Relaxed structures: Cmcm BaCu4S3(010) on P-31m BaSb2O6(10-11)

2 cells of BaCu4S3(010) on 2 of BaSb2O6(10-11), with [100] along [2-1-1-3]; the film is strained by +1.1% and −2.1% in the plane and +1.1% along its normal. The learned potential PET-MAD placed the film on the substrate, for up to three pairs of terminations. DFT then relaxed up to 6 Å on each side of the interface, with the rest of the substrate held and the rest of the film rigid, and the same atoms of each slab alone.

The interface (28 Ba, 64 Cu, 72 O, 48 S and 24 Sb atoms), relaxed in r2SCAN+rVV10:
236
Lattice="2.6567 7.3711 0 -10.6268 0 0 0 0 64" pbc="T T F"
O -4.927 1.651 7.408
O 0.386 1.651 7.408
O -9.038 4.401 7.445
O -3.724 4.401 7.445
Sb -5.27 3.341 8.12
Sb 0.043 3.341 8.12
O -6.306 5.062 8.153
O -0.992 5.062 8.153
Ba -8.092 0.346 8.441
Ba -2.778 0.346 8.441
O -6.996 2.744 8.955
O -1.682 2.744 8.955
Sb -7.975 4.484 9.106
Sb -2.661 4.484 9.106
O -3.265 6.346 9.56
O 2.048 6.346 9.56
O -4.256 3.458 9.792
O 1.058 3.458 9.792
O -8.976 0.095 10.956
O -3.662 0.095 10.956
O -7.32 4.647 10.993
O -2.006 4.647 10.993
Sb -7.971 6.458 11.477
Sb -2.658 6.458 11.477
O -6.328 0.771 11.812
O -1.015 0.771 11.812
Ba -5.356 3.263 12.157
Ba -0.042 3.263 12.157
O -4.292 5.729 12.378
O 1.021 5.729 12.378
Sb -7.97 0.045 12.694
Sb -2.657 0.045 12.694
O -8.585 1.878 13.192
O -3.271 1.878 13.192
O -6.949 6.394 13.21
O -1.636 6.394 13.21
O -7.355 0.127 14.591
O -2.042 0.127 14.591
O -6.334 2.982 14.574
O -1.021 2.982 14.574
Sb -7.97 1.96 15.09
Sb -2.657 1.96 15.09
O -8.991 3.647 15.405
O -3.678 3.647 15.405
Ba -7.97 6.124 15.689
Ba -2.657 6.124 15.689
O -9.606 1.231 15.973
O -4.292 1.231 15.973
Sb -5.313 2.917 16.288
Sb 0 2.917 16.288
O -6.949 1.896 16.805
O -1.636 1.896 16.805
O -5.928 4.751 16.787
O -0.615 4.751 16.787
O -4.699 3 18.186
O 0.615 3 18.186
O -3.678 5.854 18.168
O 1.636 5.854 18.168
Sb -5.313 4.833 18.685
Sb 0 4.833 18.685
O -6.334 6.519 19
O -1.021 6.519 19
Ba -7.97 1.626 19.284
Ba -2.657 1.626 19.284
O -6.949 4.104 19.568
O -1.636 4.104 19.568
Sb -7.97 5.79 19.883
Sb -2.657 5.79 19.883
O -5.928 0.252 20.382
O -0.615 0.252 20.382
O -4.292 4.768 20.399
O 1.021 4.768 20.399
O -8.991 1.356 21.763
O -3.678 1.356 21.763
O -7.355 5.872 21.781
O -2.042 5.872 21.781
Sb -5.313 0.334 22.279
Sb 0 0.334 22.279
O -6.325 2.017 22.613
O -1.012 2.022 22.581
Ba -5.333 4.515 22.942
Ba -0.016 4.498 22.888
O -4.288 6.977 23.158
O 1.04 7 23.219
Sb -7.959 1.283 23.492
Sb -2.659 1.333 23.461
O -3.231 3.178 23.914
O -9.595 0.258 23.986
O -4.276 0.266 23.976
O -8.566 3.117 23.978
O -7.35 1.356 25.411
O -2.135 1.403 25.369
O -1.049 4.239 25.371
O -6.356 4.259 25.438
Sb -7.968 3.206 25.876
Sb -2.733 3.264 25.861
O -3.681 5.001 26.125
O 1.581 4.826 26.223
Ba 2.425 7.249 26.246
Ba -2.361 7.335 26.434
O -4.388 2.526 26.593
O -9.676 2.415 26.72
Sb -0.085 4.132 27.108
Sb -5.299 4.342 27.174
O -6.138 6.133 27.546
O -7.13 3.155 27.646
O -1.749 3.169 27.6
O -0.464 5.96 27.632
Ba -8.332 1.07 28.743
Cu -0.132 6.318 29.527
S -0.744 0.247 29.611
Cu -4.222 3.816 29.701
S 0.515 3.94 29.681
Ba -7.317 4.965 29.66
Cu -1.038 2.367 30.124
S -5.756 2.186 30.19
S -4.342 6.025 30.216
Cu -5.328 0.063 30.675
S -2.692 3.186 31.382
Cu -9.448 2.837 31.486
Cu -10.359 0.477 31.577
S -0.846 6.634 31.582
Cu -4.553 2.015 32.122
Cu -6.973 2.733 32.089
Cu -3.243 5.388 32.125
Cu -5.606 6.402 32.117
Cu -2.188 1.039 32.23
Cu -0.862 4.407 32.197
S -7.244 4.924 32.836
S -8.586 1.23 32.855
Cu -6.316 0.369 33.364
Cu -0.162 2.159 33.463
Cu 1.377 5.776 33.514
Cu -5.205 4.134 33.58
S -1.389 0.52 34.294
S -5.059 1.989 34.294
S -0.06 4.206 34.294
S -3.731 5.674 34.294
Ba -7.871 3.1 35.662
Ba -6.543 6.786 35.662
Ba -2.559 3.097 35.806
Ba -1.23 6.783 35.806
S -6.702 0.519 37.173
S 0.256 1.993 37.175
S -5.373 4.205 37.173
S 1.585 5.679 37.175
Cu -1.107 0.414 38.001
Cu -5.333 2.098 37.999
Cu 0.221 4.099 38.001
Cu -4.004 5.784 37.999
S -3.223 1.253 38.503
S -1.895 4.939 38.503
Cu -7.392 0.803 39.302
Cu -9.67 1.702 39.298
Cu -6.064 4.489 39.302
Cu -8.342 5.388 39.298
Cu -1.415 2.647 39.378
Cu -3.695 3.543 39.382
Cu -0.087 6.332 39.378
Cu -2.366 7.228 39.382
S -7.87 3.099 40.177
S -6.542 6.785 40.177
Cu -0.683 0.257 40.681
Cu -5.755 2.249 40.678
Cu 0.646 3.942 40.681
Cu -4.427 5.934 40.678
S -5.724 0.146 41.505
S -0.724 2.363 41.506
S -4.395 3.831 41.505
S 0.604 6.048 41.506
Ba -8.536 1.258 42.873
Ba -7.207 4.943 42.873
Ba -3.223 1.255 43.017
Ba -1.895 4.94 43.017
S -0.408 0.15 44.386
S -6.037 2.362 44.384
S 0.92 3.836 44.386
S -4.709 6.048 44.384
Cu -5.997 0.255 45.21
Cu -0.443 2.256 45.212
Cu -4.668 3.941 45.21
Cu 0.885 5.942 45.212
S -2.559 3.096 45.715
S -1.23 6.781 45.715
Cu -6.728 2.646 46.514
Cu -9.006 3.545 46.51
Cu -5.399 6.331 46.514
Cu -7.677 7.231 46.51
Cu -2.079 0.804 46.589
Cu -4.359 1.7 46.593
Cu -0.751 4.49 46.589
Cu -3.03 5.385 46.593
S -8.534 1.256 47.389
S -7.206 4.942 47.389
Cu -6.419 0.406 47.89
Cu -0.018 2.099 47.892
Cu -5.091 4.092 47.89
Cu 1.31 5.785 47.892
S -1.389 0.52 48.717
S -5.059 1.989 48.717
S -0.06 4.206 48.717
S -3.731 5.674 48.717
Ba -7.871 3.1 50.085
Ba -6.543 6.786 50.085
Ba -2.559 3.097 50.229
Ba -1.23 6.783 50.229
S -6.702 0.519 51.595
S 0.256 1.993 51.597
S -5.373 4.205 51.595
S 1.585 5.679 51.597
Cu -1.119 0.401 52.492
Cu -5.327 2.11 52.491
Cu 0.209 4.086 52.492
Cu -3.998 5.796 52.491
S -3.221 1.253 53.15
S -1.893 4.938 53.15
Cu -7.376 0.786 53.708
Cu -9.677 1.708 53.699
Cu -6.047 4.471 53.708
Cu -8.348 5.394 53.699
Cu -1.39 2.591 53.945
Cu -3.71 3.588 53.941
Cu -0.062 6.276 53.945
Cu -2.382 7.273 53.941
S -7.87 3.096 54.217
S -6.542 6.782 54.217
Cu -0.383 0.194 55.256
Cu -6.062 2.311 55.26
Cu 0.945 3.88 55.256
Cu -4.734 5.996 55.26
S -5.958 0.186 56.016
S -0.479 2.317 56.024
S -4.63 3.872 56.016
S 0.849 6.003 56.024
Ba -3.22 1.255 56.549
Ba -1.892 4.94 56.549

The strained slab of Cmcm BaCu4S3(010) alone (16 Ba, 64 Cu and 48 S atoms), relaxed in r2SCAN+rVV10:
128
Lattice="2.6567 7.3711 0 -10.6268 0 0 0 0 40.32" pbc="T T F"
Ba -8.24 0.99 6.598
Ba -6.912 4.678 6.598
S -5.488 2.058 7.072
S 0.964 3.609 7.079
S -4.158 5.742 7.076
S 2.291 7.297 7.087
Cu -0.481 2.053 7.814
Cu -4.047 3.618 7.817
Cu 0.844 5.732 7.802
Cu -2.718 7.308 7.809
S -2.264 2.833 8.892
S -0.935 6.518 8.881
Cu -6.406 2.33 9.163
Cu -8.735 3.325 9.167
Cu -5.088 5.995 9.164
Cu -7.395 7.029 9.171
Cu -1.769 0.509 9.396
Cu -4.069 1.454 9.407
Cu -0.445 4.204 9.398
Cu -2.744 5.149 9.403
S -8.238 0.995 9.927
S -6.914 4.675 9.926
Cu -6.133 0.134 10.614
Cu 0.273 1.848 10.619
Cu -4.801 3.818 10.62
Cu 1.605 5.532 10.615
S -1.093 0.257 11.508
S -4.764 1.725 11.507
S 0.235 3.942 11.508
S -3.436 5.411 11.507
Ba -7.576 2.837 12.875
Ba -6.248 6.523 12.875
Ba -2.263 2.834 13.019
Ba -0.935 6.519 13.019
S -6.406 0.256 14.386
S 0.551 1.73 14.388
S -5.078 3.942 14.386
S 1.88 5.415 14.388
Cu -0.812 0.15 15.214
Cu -5.037 1.835 15.212
Cu 0.516 3.836 15.214
Cu -3.709 5.52 15.212
S -2.928 0.99 15.716
S -1.6 4.675 15.716
Cu -7.097 0.54 16.515
Cu -9.375 1.439 16.512
Cu -5.768 4.225 16.515
Cu -8.046 5.124 16.512
Cu -1.12 2.384 16.591
Cu -3.399 3.279 16.595
Cu 0.209 6.069 16.591
Cu -2.071 6.965 16.595
S -7.575 2.836 17.39
S -6.246 6.521 17.39
Cu -5.46 1.986 17.892
Cu 0.941 3.679 17.894
Cu -4.131 5.671 17.892
Cu 2.269 7.364 17.894
S -0.429 2.1 18.719
S -4.1 3.568 18.719
S 0.899 5.785 18.719
S -2.772 7.254 18.719
Ba -8.24 0.994 20.087
Ba -6.912 4.68 20.087
Ba -2.928 0.991 20.231
Ba -1.599 4.677 20.231
S -5.742 2.099 21.597
S 1.216 3.572 21.599
S -4.414 5.784 21.597
S 2.544 7.258 21.599
Cu -0.148 1.993 22.426
Cu -4.373 3.677 22.423
Cu 1.18 5.679 22.426
Cu -3.045 7.363 22.423
S -2.264 2.832 22.928
S -0.935 6.518 22.928
Cu -6.433 2.383 23.727
Cu -8.711 3.282 23.723
Cu -5.104 6.068 23.727
Cu -7.382 6.967 23.723
Cu -1.784 0.541 23.802
Cu -4.064 1.437 23.806
Cu -0.456 4.226 23.802
Cu -2.735 5.122 23.806
S -8.239 0.993 24.602
S -6.91 4.678 24.602
Cu -6.124 0.143 25.103
Cu 0.277 1.836 25.105
Cu -4.796 3.828 25.103
Cu 1.605 5.522 25.105
S -1.093 0.257 25.93
S -4.764 1.725 25.93
S 0.235 3.942 25.93
S -3.436 5.411 25.93
Ba -7.576 2.837 27.298
Ba -6.248 6.523 27.298
Ba -2.263 2.834 27.442
Ba -0.935 6.519 27.442
S -6.406 0.256 28.808
S 0.551 1.73 28.811
S -5.078 3.942 28.808
S 1.88 5.415 28.811
Cu -0.824 0.137 29.705
Cu -5.031 1.847 29.704
Cu 0.504 3.823 29.705
Cu -3.703 5.532 29.704
S -2.926 0.989 30.363
S -1.598 4.675 30.363
Cu -7.081 0.522 30.921
Cu -9.382 1.445 30.912
Cu -5.752 4.208 30.921
Cu -8.053 5.13 30.912
Cu -1.095 2.327 31.158
Cu -3.415 3.325 31.154
Cu 0.233 6.013 31.158
Cu -2.087 7.01 31.154
S -7.575 2.833 31.43
S -6.247 6.519 31.43
Cu -5.767 2.047 32.473
Cu 1.24 3.617 32.469
Cu -4.439 5.733 32.473
Cu 2.569 7.302 32.469
S -0.184 2.054 33.237
S -4.334 3.608 33.229
S 1.144 5.739 33.237
S -3.006 7.294 33.229
Ba -2.925 0.992 33.762
Ba -1.596 4.677 33.762
